Relaxed structures from a DFT study of interstitial H at the coincidence interface of RuAl(110) with Ti-terminated TiN(111)

They can include metastable forms and reference structures, such as a clean host or a free molecule. Learned potentials proposed many of the starting structures, and made any amorphous part.

A periodic cell (Al78HN63Ru78Ti84), relaxed in r2SCAN with the first 68 atoms held:
304
Lattice="-2.9827 8.4365 0 -17.8964 -4.2182 0 0.049 0.2962 22.4024" pbc="T T T"
N -12.57 -0.913 18.349
N -15.535 -0.338 18.343
N -14.607 4.693 18.337
N -14.542 -3.151 18.364
N -17.485 -2.55 18.403
N -9.612 -1.518 18.416
N -18.515 0.248 18.357
N -7.617 0.705 18.439
N -10.617 1.309 18.4
N -13.598 1.882 18.378
N -16.556 2.457 18.387
N -19.497 3.048 18.406
N -8.658 3.514 18.415
N -11.647 4.104 18.364
N -3.623 5.074 18.389
N -6.622 5.694 18.447
N -4.571 7.875 18.431
N -4.587 0.071 18.464
N -2.596 2.283 18.455
N -5.631 2.909 18.454
N -9.627 6.313 18.472
Ti -12.896 -2.577 19.523
Ti -15.791 -1.997 19.533
Ti -11.995 2.434 19.497
Ti -0.883 2.808 19.515
Ti -14.958 3.036 19.514
Ti -12.997 5.222 19.54
Ti -4.922 6.165 19.546
Ti -7.98 -0.923 19.558
Ti -10.929 -0.317 19.562
Ti -13.887 0.222 19.587
Ti -2.849 0.608 19.623
Ti -16.855 0.752 19.596
Ti -5.904 1.201 19.615
Ti -8.972 1.828 19.593
Ti -3.946 3.429 19.582
Ti -17.883 3.623 19.553
Ti -7.011 4.033 19.61
Ti -10.038 4.619 19.611
Ti -1.94 5.539 19.564
Ti -7.95 6.827 19.589
Ti -2.895 8.449 19.572
Ru -15.34 4.634 21.64
Ru -18.453 4.808 21.649
Ru -12.335 0.42 21.672
Ru -9.36 0.365 21.673
Ru -15.378 0.53 21.69
Ru -18.414 0.641 21.697
Ru -0.652 0.641 21.748
Ru -12.19 4.625 21.726
Ru -3.452 4.836 21.716
Ru -6.486 0.363 21.788
Ru -9.165 4.659 21.817
Ru -6.302 4.822 21.774
Al -10.859 -1.746 21.929
Al -13.932 -1.593 21.899
Al -17.003 -1.483 21.92
Ru -3.638 0.549 21.852
Al -13.752 2.548 21.922
Al -10.732 2.527 21.921
Al -16.845 2.63 21.941
Al -7.798 2.546 21.99
Al -4.996 2.647 22.024
Al -2.088 2.718 21.974
Al -19.919 2.755 21.967
Al -10.791 6.669 22.092
Al -4.99 6.977 22.1
Al -7.888 6.814 22.215
Al -16.955 -3.95 1.531
Ru -15.447 -1.877 1.532
Ru -12.424 -1.933 1.525
Al -16.935 0.248 1.504
Al -13.909 0.189 1.49
Al -10.907 0.158 1.507
Ru -15.398 2.311 1.54
Al -16.917 4.437 1.486
Al -13.889 4.382 1.502
Al -2.033 4.486 1.54
Ru -9.429 -1.96 1.6
Ru -18.444 -1.838 1.585
Al -7.956 0.176 1.6
Al -2.046 0.271 1.622
Ru -12.384 2.274 1.554
Ru -9.414 2.28 1.598
Ru -6.463 2.314 1.644
Ru -18.426 2.364 1.559
Ru -3.512 2.358 1.631
Al -10.884 4.367 1.597
Al -4.968 4.455 1.621
Ru -3.509 6.602 1.637
Al -5.017 0.221 1.675
Al -7.902 4.407 1.662
Ru -9.44 6.496 1.733
Ru -6.46 6.569 1.739
Al -13.925 -1.9 3.641
Ru -18.422 0.228 3.64
Ru -15.423 0.213 3.603
Ru -12.419 0.199 3.611
Ru -18.404 4.442 3.629
Ru -15.413 4.422 3.616
Al -16.92 -1.887 3.676
Al -10.935 -1.911 3.679
Ru -9.441 0.197 3.671
Ru -6.476 0.207 3.745
Ru -0.51 0.235 3.691
Al -19.895 2.34 3.72
Al -16.918 2.326 3.657
Al -13.917 2.311 3.656
Al -10.923 2.309 3.703
Al -2.012 2.335 3.738
Ru -12.429 4.409 3.662
Ru -9.44 4.417 3.732
Ru -3.489 4.45 3.707
Ru -3.494 0.227 3.751
Al -7.952 2.317 3.76
Al -4.98 2.329 3.778
Ru -6.455 4.436 3.751
Al -10.953 6.527 3.776
Al -7.957 6.541 3.836
Al -4.965 6.555 3.808
Al -16.926 0.201 5.695
Al -13.927 0.215 5.672
Al -10.928 0.227 5.726
Al -16.906 4.426 5.73
Al -13.932 4.438 5.747
Ru -18.397 -1.916 5.814
Ru -15.41 -1.908 5.755
Ru -12.426 -1.89 5.757
Ru -9.456 -1.879 5.832
Al -7.964 0.23 5.826
Al -1.985 0.206 5.831
Ru -18.4 2.307 5.8
Ru -15.432 2.319 5.756
Ru -12.442 2.339 5.773
Ru -9.455 2.346 5.844
Al -19.877 4.421 5.769
Al -10.959 4.446 5.803
Al -1.994 4.417 5.786
Al -4.979 0.219 5.867
Ru -6.471 2.334 5.892
Ru -3.483 2.313 5.879
Al -7.968 4.445 5.852
Al -4.969 4.43 5.851
Ru -6.463 6.543 5.905
Ru -3.468 6.528 5.866
Ru -9.465 6.557 5.896
Al -13.884 -1.899 7.826
Ru -15.434 0.186 7.762
Ru -12.438 0.259 7.771
Al -13.981 2.355 7.836
Al -16.869 -1.952 7.877
Al -10.939 -1.857 7.893
Ru -18.382 0.155 7.868
Ru -0.463 0.156 7.922
Ru -9.469 0.281 7.905
Al -16.92 2.303 7.887
Al -10.998 2.389 7.909
Ru -18.376 4.402 7.877
Ru -15.421 4.446 7.866
Ru -12.467 4.475 7.909
Ru -3.456 0.196 7.979
Ru -6.477 0.252 7.984
Al -19.855 2.271 7.966
Al -4.968 2.318 8.024
Al -1.949 2.268 7.979
Al -7.995 2.374 8.006
Ru -6.487 4.445 7.969
Ru -3.461 4.391 7.95
Ru -9.5 4.482 7.954
Al -4.952 6.507 8.006
Al -10.977 6.598 8.001
Al -7.976 6.567 8.02
Al -13.955 0.283 9.655
Al -16.859 0.084 9.807
Al -11.038 0.385 9.818
Al -19.759 4.325 9.936
Al -1.917 4.295 9.946
Al -16.844 4.394 9.882
Al -14.033 4.499 9.922
Ru -15.238 -1.935 10.048
Al -1.85 0.098 9.996
Al -4.921 0.207 10.017
Al -7.993 0.361 9.983
Al -4.993 4.42 9.971
Al -11.102 4.527 9.991
Al -8.084 4.504 9.99
Ru -12.35 -1.753 10.104
Ru -15.534 2.228 10.142
Ru -12.666 2.392 10.095
Ru -18.199 -2.025 10.165
Ru -9.496 -1.745 10.24
Ru -18.386 2.217 10.197
Ru -9.643 2.427 10.186
Ru -3.424 6.406 10.217
Ru -6.459 6.52 10.224
Ru -9.502 6.632 10.241
Ru -3.384 2.243 10.266
Ru -6.496 2.417 10.274
H -13.835 -1.258 10.964
Ti -12.939 -2.604 12.33
Ti -16.017 -1.994 12.311
Ti -13.891 0.252 12.33
Ti -11.797 2.434 12.305
Ti -1.046 2.823 12.344
Ti -14.821 3.023 12.308
Ti -17.892 3.626 12.332
Ti -12.862 5.225 12.321
Ti -2.002 5.734 12.35
Ti -4.983 6.303 12.319
Ti -7.949 6.832 12.328
Ti -7.921 -1.067 12.35
Ti -10.861 -0.457 12.361
Ti -3.064 0.614 12.382
Ti -16.919 0.89 12.367
Ti -5.957 1.195 12.392
Ti -8.837 1.832 12.374
Ti -3.954 3.43 12.361
Ti -6.879 4.018 12.399
Ti -9.84 4.619 12.417
Ti -3.059 8.465 12.402
N -12.206 0.74 13.445
N -11.236 -2.088 13.476
N -14.268 -1.454 13.458
N -17.268 -0.819 13.487
N -9.239 0.135 13.498
N -1.372 1.168 13.514
N -15.219 1.363 13.473
N -18.214 1.98 13.526
N -10.188 2.95 13.549
N -13.176 3.54 13.5
N -2.34 4.007 13.509
N -16.205 4.14 13.468
N -5.281 4.597 13.527
N -19.243 4.769 13.464
N -8.238 5.172 13.536
N -11.218 5.745 13.514
N -6.284 -0.47 13.565
N -4.312 1.768 13.55
N -7.229 2.362 13.577
N -3.323 6.806 13.558
N -6.303 7.392 13.572
Ti -14.589 -3.137 14.649
Ti -17.567 -2.523 14.69
Ti -9.575 -1.548 14.7
Ti -12.575 -0.932 14.675
Ti -15.57 -0.324 14.669
Ti -18.567 0.299 14.702
Ti -7.613 0.674 14.743
Ti -10.567 1.275 14.692
Ti -13.538 1.862 14.658
Ti -2.645 2.296 14.722
Ti -16.532 2.491 14.677
Ti -19.525 3.114 14.707
Ti -11.563 4.092 14.725
Ti -14.562 4.698 14.68
Ti -3.64 5.133 14.717
Ti -6.615 5.709 14.725
Ti -9.576 6.295 14.732
Ti -4.633 7.93 14.748
Ti -4.642 0.084 14.771
Ti -5.606 2.892 14.759
Ti -8.57 3.498 14.765
N -12.906 -2.606 15.909
N -15.884 -2.004 15.924
N -10.92 -0.392 15.934
N -13.902 0.206 15.91
N -16.881 0.806 15.928
N -11.911 2.413 15.934
N -14.893 3.012 15.917
N -17.874 3.624 15.933
N -12.907 5.234 15.938
N -7.933 -0.991 15.98
N -2.972 0.623 15.993
N -5.948 1.224 16.007
N -8.927 1.82 15.978
N -0.977 2.822 15.956
N -3.964 3.43 15.983
N -6.943 4.042 15.999
N -9.924 4.641 15.981
N -1.971 5.636 15.958
N -4.957 6.248 15.988
N -7.935 6.848 16.006
N -2.965 8.45 15.961
Ti -14.213 -1.466 17.146
Ti -11.24 -2.057 17.173
Ti -17.206 -0.876 17.169
Ti -6.281 -0.45 17.241
Ti -9.28 0.164 17.215
Ti -12.26 0.759 17.183
Ti -1.291 1.14 17.228
Ti -15.222 1.344 17.19
Ti -18.198 1.922 17.199
Ti -7.271 2.355 17.24
Ti -10.272 2.962 17.19
Ti -13.265 3.557 17.15
Ti -2.313 3.941 17.208
Ti -16.231 4.162 17.157
Ti -5.304 4.564 17.237
Ti -19.194 4.758 17.195
Ti -11.268 5.78 17.223
Ti -3.27 6.754 17.214
Ti -6.265 7.377 17.247
Ti -4.268 1.754 17.272
Ti -8.296 5.193 17.258

A periodic cell (Al78HN63Ru78Ti84), relaxed in r2SCAN with the first 68 atoms held:
304
Lattice="-2.9827 8.4365 0 -17.8964 -4.2182 0 0.049 0.2962 22.4024" pbc="T T T"
N -12.57 -0.913 18.349
N -15.535 -0.338 18.343
N -14.607 4.693 18.337
N -14.542 -3.151 18.364
N -17.485 -2.55 18.403
N -9.612 -1.518 18.416
N -18.515 0.248 18.357
N -7.617 0.705 18.439
N -10.617 1.309 18.4
N -13.598 1.882 18.378
N -16.556 2.457 18.387
N -19.497 3.048 18.406
N -8.658 3.514 18.415
N -11.647 4.104 18.364
N -3.623 5.074 18.389
N -6.622 5.694 18.447
N -4.571 7.875 18.431
N -4.587 0.071 18.464
N -2.596 2.283 18.455
N -5.631 2.909 18.454
N -9.627 6.313 18.472
Ti -12.896 -2.577 19.523
Ti -15.791 -1.997 19.533
Ti -11.995 2.434 19.497
Ti -0.883 2.808 19.515
Ti -14.958 3.036 19.514
Ti -12.997 5.222 19.54
Ti -4.922 6.165 19.546
Ti -7.98 -0.923 19.558
Ti -10.929 -0.317 19.562
Ti -13.887 0.222 19.587
Ti -2.849 0.608 19.623
Ti -16.855 0.752 19.596
Ti -5.904 1.201 19.615
Ti -8.972 1.828 19.593
Ti -3.946 3.429 19.582
Ti -17.883 3.623 19.553
Ti -7.011 4.033 19.61
Ti -10.038 4.619 19.611
Ti -1.94 5.539 19.564
Ti -7.95 6.827 19.589
Ti -2.895 8.449 19.572
Ru -15.34 4.634 21.64
Ru -18.453 4.808 21.649
Ru -12.335 0.42 21.672
Ru -9.36 0.365 21.673
Ru -15.378 0.53 21.69
Ru -18.414 0.641 21.697
Ru -0.652 0.641 21.748
Ru -12.19 4.625 21.726
Ru -3.452 4.836 21.716
Ru -6.486 0.363 21.788
Ru -9.165 4.659 21.817
Ru -6.302 4.822 21.774
Al -10.859 -1.746 21.929
Al -13.932 -1.593 21.899
Al -17.003 -1.483 21.92
Ru -3.638 0.549 21.852
Al -13.752 2.548 21.922
Al -10.732 2.527 21.921
Al -16.845 2.63 21.941
Al -7.798 2.546 21.99
Al -4.996 2.647 22.024
Al -2.088 2.718 21.974
Al -19.919 2.755 21.967
Al -10.791 6.669 22.092
Al -4.99 6.977 22.1
Al -7.888 6.814 22.215
Al -16.953 -3.954 1.533
Ru -15.446 -1.883 1.533
Ru -12.423 -1.938 1.525
Al -16.934 0.243 1.506
Al -13.908 0.185 1.49
Al -10.906 0.153 1.507
Ru -15.398 2.305 1.54
Al -16.916 4.433 1.487
Al -13.888 4.378 1.502
Al -2.03 4.482 1.542
Ru -9.428 -1.965 1.601
Ru -18.442 -1.843 1.586
Al -7.955 0.172 1.6
Al -2.043 0.267 1.623
Ru -12.384 2.268 1.554
Ru -9.413 2.275 1.598
Ru -6.461 2.309 1.644
Ru -18.425 2.359 1.56
Ru -3.509 2.353 1.632
Al -10.884 4.363 1.595
Al -4.964 4.451 1.62
Ru -3.507 6.598 1.638
Al -5.014 0.217 1.676
Al -7.899 4.403 1.66
Ru -9.439 6.491 1.733
Ru -6.458 6.564 1.738
Al -13.922 -1.91 3.643
Ru -18.417 0.219 3.644
Ru -15.421 0.203 3.605
Ru -12.417 0.189 3.611
Ru -18.401 4.433 3.632
Ru -15.412 4.412 3.616
Al -16.918 -1.896 3.678
Al -10.935 -1.92 3.68
Ru -9.44 0.189 3.67
Ru -6.472 0.199 3.743
Ru -0.507 0.227 3.693
Al -19.891 2.331 3.722
Al -16.915 2.316 3.659
Al -13.915 2.3 3.656
Al -10.922 2.3 3.702
Al -2.006 2.327 3.741
Ru -12.428 4.399 3.66
Ru -9.438 4.409 3.727
Ru -6.45 4.428 3.747
Ru -3.484 4.441 3.708
Ru -3.49 0.22 3.752
Al -7.949 2.308 3.758
Al -4.976 2.321 3.777
Al -10.951 6.519 3.776
Al -7.952 6.533 3.834
Al -4.961 6.547 3.808
Al -16.918 0.188 5.703
Al -13.926 0.2 5.673
Al -10.928 0.215 5.727
Al -16.902 4.412 5.732
Al -13.93 4.424 5.745
Ru -18.389 -1.928 5.82
Ru -15.407 -1.922 5.758
Ru -12.423 -1.903 5.763
Ru -9.457 -1.892 5.831
Al -7.96 0.218 5.823
Al -1.979 0.195 5.835
Ru -18.394 2.293 5.804
Ru -15.428 2.305 5.757
Ru -12.441 2.324 5.774
Ru -9.451 2.335 5.84
Al -19.872 4.408 5.772
Al -10.958 4.433 5.794
Al -7.957 4.433 5.84
Al -1.987 4.404 5.792
Al -4.975 0.209 5.866
Ru -6.466 2.322 5.889
Ru -3.478 2.303 5.879
Al -4.965 4.419 5.851
Ru -9.46 6.545 5.892
Ru -6.458 6.534 5.904
Ru -3.462 6.516 5.868
Al -13.882 -1.923 7.833
Ru -15.423 0.165 7.772
Ru -12.44 0.238 7.772
Al -13.983 2.326 7.843
Al -16.854 -1.972 7.891
Al -10.939 -1.875 7.903
Ru -18.371 0.137 7.877
Ru -0.455 0.142 7.927
Ru -9.467 0.266 7.898
Al -16.911 2.282 7.892
Al -10.995 2.369 7.904
Ru -18.369 4.379 7.88
Ru -15.416 4.423 7.865
Ru -12.466 4.454 7.901
Ru -9.484 4.467 7.928
Ru -6.473 0.24 7.983
Ru -3.451 0.185 7.979
Al -19.849 2.252 7.971
Al -4.965 2.306 8.023
Al -1.945 2.255 7.98
Al -7.988 2.358 8.001
Ru -6.484 4.434 7.966
Ru -3.457 4.378 7.951
Al -4.948 6.495 8.006
Al -10.974 6.588 7.988
Al -7.971 6.557 8.019
Al -13.946 0.198 9.695
Al -16.838 0.048 9.823
Al -11.031 0.35 9.81
Al -19.744 4.309 9.943
Al -1.913 4.282 9.947
Al -16.827 4.378 9.892
Al -14.016 4.476 9.915
Al -11.059 4.528 9.92
Al -1.849 0.081 9.997
Al -4.919 0.196 10.018
Al -7.992 0.345 9.98
Al -4.994 4.409 9.971
Al -8.089 4.49 9.986
Ru -15.209 -1.966 10.063
Ru -12.356 -1.779 10.122
Ru -15.523 2.204 10.144
Ru -12.671 2.331 10.083
Ru -18.202 -2.047 10.169
Ru -9.49 -1.763 10.225
Ru -18.374 2.193 10.196
Ru -9.641 2.403 10.171
Ru -3.419 6.392 10.217
Ru -6.459 6.507 10.224
Ru -9.502 6.619 10.233
Ru -3.383 2.234 10.266
Ru -6.499 2.405 10.272
H -11.485 4.163 11.691
Ti -12.953 -2.577 12.302
Ti -16.008 -1.989 12.291
Ti -13.891 0.233 12.321
Ti -11.802 2.429 12.296
Ti -1.043 2.827 12.343
Ti -14.826 3.026 12.306
Ti -17.896 3.631 12.334
Ti -12.868 5.236 12.328
Ti -2.002 5.737 12.347
Ti -4.984 6.303 12.317
Ti -7.953 6.829 12.33
Ti -7.926 -1.061 12.355
Ti -10.878 -0.451 12.358
Ti -3.062 0.617 12.379
Ti -16.917 0.897 12.368
Ti -5.957 1.198 12.39
Ti -8.838 1.832 12.37
Ti -3.953 3.432 12.36
Ti -6.888 4.023 12.402
Ti -9.852 4.618 12.423
Ti -3.061 8.467 12.4
N -12.215 0.743 13.443
N -16.262 -3.661 13.461
N -11.245 -2.075 13.482
N -14.273 -1.447 13.451
N -17.267 -0.816 13.483
N -9.243 0.14 13.497
N -1.37 1.171 13.512
N -15.216 1.364 13.468
N -4.312 1.77 13.549
N -18.217 1.984 13.525
N -13.176 3.548 13.501
N -2.34 4.01 13.507
N -16.209 4.151 13.458
N -5.283 4.598 13.525
N -8.228 5.178 13.543
N -11.223 5.755 13.533
N -6.283 -0.469 13.564
N -7.23 2.364 13.576
N -10.194 2.954 13.551
N -3.324 6.809 13.557
N -6.302 7.393 13.571
Ti -14.59 -3.133 14.643
Ti -17.565 -2.518 14.687
Ti -9.579 -1.53 14.709
Ti -12.576 -0.927 14.672
Ti -15.575 -0.319 14.668
Ti -18.569 0.304 14.701
Ti -7.614 0.679 14.742
Ti -10.568 1.276 14.693
Ti -13.546 1.864 14.66
Ti -2.644 2.298 14.721
Ti -16.536 2.494 14.677
Ti -19.526 3.116 14.707
Ti -14.578 4.706 14.677
Ti -3.639 5.135 14.716
Ti -6.616 5.711 14.726
Ti -9.568 6.299 14.736
Ti -4.632 7.933 14.748
Ti -4.642 0.087 14.769
Ti -5.606 2.895 14.758
Ti -8.571 3.501 14.764
Ti -11.571 4.099 14.756
N -12.909 -2.604 15.909
N -15.885 -2.002 15.922
N -10.923 -0.389 15.936
N -13.905 0.209 15.91
N -16.881 0.808 15.927
N -11.914 2.413 15.936
N -14.895 3.015 15.914
N -17.875 3.626 15.931
N -12.913 5.239 15.939
N -7.934 -0.989 15.979
N -2.971 0.625 15.993
N -5.948 1.226 16.006
N -8.928 1.822 15.977
N -0.978 2.824 15.954
N -3.964 3.431 15.982
N -6.942 4.043 15.999
N -9.923 4.643 15.982
N -1.971 5.638 15.957
N -4.956 6.25 15.987
N -7.934 6.851 16.006
N -2.965 8.453 15.96
Ti -14.214 -1.465 17.144
Ti -11.24 -2.058 17.169
Ti -17.206 -0.875 17.168
Ti -6.282 -0.449 17.241
Ti -9.281 0.166 17.215
Ti -12.261 0.76 17.18
Ti -1.291 1.141 17.228
Ti -15.223 1.346 17.189
Ti -18.198 1.922 17.198
Ti -7.271 2.356 17.24
Ti -10.272 2.963 17.191
Ti -13.268 3.557 17.151
Ti -2.313 3.941 17.207
Ti -16.232 4.162 17.155
Ti -5.303 4.565 17.238
Ti -19.194 4.76 17.193
Ti -11.269 5.782 17.226
Ti -3.27 6.755 17.213
Ti -6.265 7.378 17.246
Ti -4.267 1.754 17.271
Ti -8.297 5.192 17.257

A periodic cell (Al78HN63Ru78Ti84), relaxed in r2SCAN with the first 68 atoms held:
304
Lattice="-2.9827 8.4365 0 -17.8964 -4.2182 0 0.049 0.2962 22.4024" pbc="T T T"
N -12.57 -0.913 18.349
N -15.535 -0.338 18.343
N -14.607 4.693 18.337
N -14.542 -3.151 18.364
N -17.485 -2.55 18.403
N -9.612 -1.518 18.416
N -18.515 0.248 18.357
N -7.617 0.705 18.439
N -10.617 1.309 18.4
N -13.598 1.882 18.378
N -16.556 2.457 18.387
N -19.497 3.048 18.406
N -8.658 3.514 18.415
N -11.647 4.104 18.364
N -3.623 5.074 18.389
N -6.622 5.694 18.447
N -4.571 7.875 18.431
N -4.587 0.071 18.464
N -2.596 2.283 18.455
N -5.631 2.909 18.454
N -9.627 6.313 18.472
Ti -12.896 -2.577 19.523
Ti -15.791 -1.997 19.533
Ti -11.995 2.434 19.497
Ti -0.883 2.808 19.515
Ti -14.958 3.036 19.514
Ti -12.997 5.222 19.54
Ti -4.922 6.165 19.546
Ti -7.98 -0.923 19.558
Ti -10.929 -0.317 19.562
Ti -13.887 0.222 19.587
Ti -2.849 0.608 19.623
Ti -16.855 0.752 19.596
Ti -5.904 1.201 19.615
Ti -8.972 1.828 19.593
Ti -3.946 3.429 19.582
Ti -17.883 3.623 19.553
Ti -7.011 4.033 19.61
Ti -10.038 4.619 19.611
Ti -1.94 5.539 19.564
Ti -7.95 6.827 19.589
Ti -2.895 8.449 19.572
Ru -15.34 4.634 21.64
Ru -18.453 4.808 21.649
Ru -12.335 0.42 21.672
Ru -9.36 0.365 21.673
Ru -15.378 0.53 21.69
Ru -18.414 0.641 21.697
Ru -0.652 0.641 21.748
Ru -12.19 4.625 21.726
Ru -3.452 4.836 21.716
Ru -6.486 0.363 21.788
Ru -9.165 4.659 21.817
Ru -6.302 4.822 21.774
Al -10.859 -1.746 21.929
Al -13.932 -1.593 21.899
Al -17.003 -1.483 21.92
Ru -3.638 0.549 21.852
Al -13.752 2.548 21.922
Al -10.732 2.527 21.921
Al -16.845 2.63 21.941
Al -7.798 2.546 21.99
Al -4.996 2.647 22.024
Al -2.088 2.718 21.974
Al -19.919 2.755 21.967
Al -10.791 6.669 22.092
Al -4.99 6.977 22.1
Al -7.888 6.814 22.215
Al -16.954 -3.948 1.53
Ru -15.446 -1.875 1.532
Ru -12.422 -1.931 1.525
Al -16.934 0.25 1.504
Al -13.907 0.191 1.49
Al -10.906 0.16 1.508
Ru -15.397 2.312 1.539
Al -16.916 4.439 1.485
Al -13.886 4.384 1.502
Al -2.032 4.488 1.541
Ru -9.428 -1.958 1.601
Ru -18.443 -1.836 1.585
Al -7.957 0.178 1.601
Al -2.046 0.273 1.621
Ru -12.383 2.276 1.554
Ru -9.414 2.282 1.599
Ru -6.463 2.316 1.645
Ru -18.425 2.366 1.558
Ru -3.512 2.36 1.631
Al -10.884 4.369 1.598
Al -4.968 4.457 1.621
Ru -3.509 6.604 1.636
Al -5.017 0.223 1.675
Al -7.902 4.409 1.663
Ru -9.441 6.498 1.734
Ru -6.461 6.571 1.739
Al -13.92 -1.897 3.641
Ru -18.418 0.232 3.64
Ru -15.421 0.216 3.603
Ru -12.416 0.202 3.612
Ru -18.402 4.446 3.626
Ru -15.409 4.425 3.614
Al -16.919 -1.883 3.675
Al -10.933 -1.907 3.682
Ru -9.441 0.201 3.674
Ru -6.476 0.211 3.746
Ru -3.495 0.231 3.749
Ru -0.51 0.239 3.687
Al -19.894 2.344 3.716
Al -16.914 2.33 3.655
Al -13.913 2.314 3.655
Al -10.923 2.313 3.705
Al -2.011 2.339 3.736
Ru -12.427 4.413 3.664
Ru -9.44 4.421 3.733
Ru -3.487 4.453 3.707
Al -7.952 2.321 3.761
Al -4.98 2.333 3.778
Ru -6.456 4.44 3.751
Al -10.953 6.531 3.779
Al -7.957 6.545 3.836
Al -4.965 6.559 3.806
Al -16.921 0.207 5.702
Al -13.924 0.219 5.672
Al -10.927 0.234 5.732
Al -16.897 4.433 5.721
Al -13.93 4.444 5.748
Ru -18.394 -1.909 5.812
Ru -15.405 -1.902 5.753
Ru -12.422 -1.882 5.763
Ru -9.458 -1.873 5.838
Al -7.964 0.235 5.83
Al -1.987 0.212 5.824
Ru -18.396 2.314 5.791
Ru -15.424 2.324 5.753
Ru -12.441 2.344 5.777
Ru -9.454 2.352 5.847
Al -19.875 4.428 5.762
Al -1.989 4.423 5.786
Al -10.958 4.452 5.805
Al -4.978 0.226 5.866
Ru -6.472 2.34 5.893
Ru -3.481 2.32 5.877
Al -4.968 4.436 5.851
Al -7.967 4.451 5.854
Ru -6.463 6.549 5.904
Ru -3.466 6.534 5.861
Ru -9.465 6.563 5.898
Al -13.881 -1.892 7.831
Ru -15.418 0.193 7.768
Ru -12.44 0.269 7.776
Al -13.981 2.356 7.846
Al -16.858 -1.936 7.873
Al -10.943 -1.849 7.911
Ru -18.378 0.169 7.873
Ru -0.467 0.17 7.908
Ru -9.47 0.286 7.911
Al -16.908 2.306 7.871
Al -10.997 2.396 7.913
Ru -18.362 4.407 7.857
Ru -3.457 4.403 7.949
Ru -15.419 4.451 7.864
Ru -12.468 4.482 7.911
Ru -3.454 0.206 7.976
Ru -6.475 0.259 7.986
Al -19.856 2.282 7.953
Al -4.965 2.328 8.023
Al -1.948 2.282 7.975
Al -7.994 2.38 8.009
Ru -9.498 4.489 7.956
Ru -6.484 4.452 7.971
Al -4.951 6.515 8.002
Al -10.975 6.605 8.003
Al -7.973 6.574 8.021
Al -13.945 0.249 9.697
Al -16.839 0.083 9.807
Al -11.043 0.391 9.823
Al -19.756 4.413 9.86
Al -16.842 4.411 9.889
Al -14.037 4.514 9.923
Al -1.847 0.113 9.991
Al -4.916 0.214 10.017
Al -7.988 0.369 9.987
Al -1.92 4.309 9.95
Al -4.983 4.433 9.972
Al -11.102 4.531 9.992
Al -8.082 4.512 9.99
Ru -15.212 -1.925 10.057
Ru -12.368 -1.739 10.127
Ru -18.382 2.218 10.144
Ru -15.539 2.24 10.14
Ru -12.672 2.401 10.096
Ru -18.207 -2.002 10.161
Ru -9.49 -1.742 10.242
Ru -9.642 2.434 10.188
Ru -3.421 6.429 10.21
Ru -6.451 6.529 10.227
Ru -9.497 6.639 10.241
Ru -3.381 2.251 10.264
Ru -6.489 2.428 10.276
H -19.513 3.036 11.235
Ti -12.95 -2.586 12.298
Ti -16.004 -1.989 12.293
Ti -13.887 0.227 12.323
Ti -11.798 2.434 12.304
Ti -1.048 2.817 12.348
Ti -14.821 3.02 12.302
Ti -12.864 5.225 12.321
Ti -4.984 6.298 12.327
Ti -7.95 6.831 12.327
Ti -7.926 -1.066 12.35
Ti -10.875 -0.46 12.355
Ti -3.064 0.61 12.383
Ti -16.921 0.885 12.363
Ti -5.96 1.191 12.391
Ti -8.841 1.829 12.376
Ti -3.959 3.423 12.363
Ti -17.889 3.637 12.357
Ti -6.88 4.015 12.398
Ti -9.842 4.62 12.418
Ti -2.01 5.703 12.399
Ti -3.052 8.462 12.402
N -12.21 0.74 13.441
N -16.259 -3.662 13.469
N -11.237 -2.087 13.475
N -14.267 -1.453 13.45
N -17.265 -0.823 13.485
N -9.243 0.133 13.499
N -1.37 1.162 13.516
N -15.217 1.358 13.465
N -18.213 1.977 13.525
N -10.19 2.95 13.549
N -13.179 3.539 13.498
N -2.344 3.995 13.52
N -16.202 4.144 13.461
N -5.284 4.593 13.529
N -8.24 5.171 13.536
N -11.22 5.745 13.514
N -6.285 -0.472 13.566
N -4.314 1.763 13.551
N -7.231 2.36 13.576
N -3.323 6.801 13.565
N -6.303 7.39 13.574
Ti -14.586 -3.136 14.644
Ti -17.562 -2.526 14.687
Ti -9.573 -1.547 14.7
Ti -12.573 -0.933 14.673
Ti -15.571 -0.323 14.668
Ti -18.565 0.294 14.709
Ti -7.614 0.674 14.743
Ti -10.57 1.273 14.69
Ti -13.54 1.86 14.655
Ti -2.645 2.295 14.722
Ti -16.534 2.485 14.677
Ti -19.526 3.112 14.715
Ti -11.565 4.091 14.724
Ti -14.567 4.697 14.673
Ti -3.646 5.125 14.726
Ti -6.618 5.707 14.726
Ti -9.578 6.294 14.732
Ti -4.63 7.926 14.748
Ti -4.641 0.081 14.772
Ti -5.609 2.89 14.759
Ti -8.573 3.496 14.766
N -12.906 -2.607 15.907
N -15.883 -2.005 15.922
N -10.921 -0.392 15.934
N -13.902 0.205 15.909
N -16.88 0.805 15.927
N -11.912 2.413 15.933
N -14.895 3.011 15.914
N -17.873 3.623 15.933
N -12.91 5.234 15.936
N -7.934 -0.991 15.98
N -2.972 0.62 15.994
N -5.949 1.223 16.007
N -8.929 1.819 15.978
N -0.976 2.819 15.957
N -3.965 3.427 15.985
N -6.944 4.04 16
N -9.926 4.64 15.981
N -1.971 5.634 15.961
N -4.959 6.247 15.989
N -7.936 6.847 16.006
N -2.964 8.449 15.962
Ti -14.212 -1.466 17.145
Ti -13.266 3.556 17.148
Ti -11.241 -2.058 17.171
Ti -17.205 -0.876 17.17
Ti -6.282 -0.451 17.24
Ti -9.281 0.164 17.214
Ti -12.261 0.758 17.182
Ti -1.291 1.139 17.228
Ti -15.222 1.344 17.189
Ti -18.197 1.921 17.2
Ti -7.271 2.355 17.241
Ti -10.273 2.962 17.19
Ti -2.313 3.94 17.21
Ti -16.23 4.162 17.156
Ti -5.305 4.563 17.238
Ti -19.193 4.759 17.195
Ti -11.268 5.78 17.224
Ti -3.269 6.754 17.216
Ti -6.266 7.376 17.249
Ti -4.268 1.753 17.272
Ti -8.297 5.193 17.258
